Relaxed structures: P4/nmm PbClF(001) on Fm-3m CaS(100)

1 cell of PbClF(001) on 1 of CaS(100), with [010] along [011]; the film is strained by −1.7% and −1.7% in the plane and +2.4% along its normal. The learned potential PET-MAD placed the film on the substrate, for up to three pairs of terminations. DFT then relaxed up to 6 Å on each side of the interface, with the rest of the substrate held and the rest of the film rigid, and the same atoms of each slab alone.

The interface (7 Ca, 6 Cl, 6 F, 6 Pb and 7 S atoms), relaxed in r2SCAN+rVV10:
32
Lattice="4.0193 0 0 0 4.0193 0 0 0 53.76" pbc="T T F"
S 2.013 2.008 7.037
Ca 0.003 4.017 7.118
Ca 2.012 2.009 9.877
S 0.001 4.019 9.912
Ca 0 0 12.734
S 2.01 2.01 12.734
S 0 0 15.576
Ca 2.01 2.01 15.576
Ca 0 0 18.418
S 2.01 2.01 18.418
S 0 0 21.246
Ca 2.009 2.01 21.275
Ca 0 0 24.033
S 2.009 2.01 24.163
Cl 4.018 0 26.785
Pb 2.008 2.011 27.723
F 2.01 0.003 29.251
F 4.018 2.013 29.251
Pb 0 0.002 30.758
Cl 2.009 2.012 31.845
Cl 4.018 0.001 34.02
Pb 2.009 2.012 35.101
F 2.01 0.003 36.618
F 4.018 2.011 36.612
Pb 0 0.002 38.129
Cl 2.009 2.012 39.211
Cl 4.018 0.001 41.387
Pb 2.01 2.013 42.486
F 2.012 0.004 44.006
F 0.002 2.014 44.002
Pb 4.017 4.016 45.53
Cl 2.013 2.015 46.652

The strained slab of P4/nmm PbClF(001) alone (6 Cl, 6 F and 6 Pb atoms), relaxed in r2SCAN+rVV10:
18
Lattice="4.0193 0 0 0 4.0193 0 0 0 33.6" pbc="T T F"
Cl 0.003 0.007 6.798
Pb 2.009 2.012 7.921
F 2.008 0.003 9.43
F 4.018 2.013 9.43
Pb 0 0.003 10.941
Cl 2.011 2.012 12.03
Cl 0.001 0.001 14.206
Pb 2.011 2.012 15.287
F 2.012 0.003 16.803
F 0.001 2.011 16.797
Pb 0.002 0.002 18.314
Cl 2.011 2.012 19.397
Cl 0.001 0.001 21.572
Pb 2.012 2.013 22.671
F 2.014 0.004 24.191
F 0.004 2.014 24.187
Pb 4.019 4.017 25.715
Cl 2.015 2.015 26.838
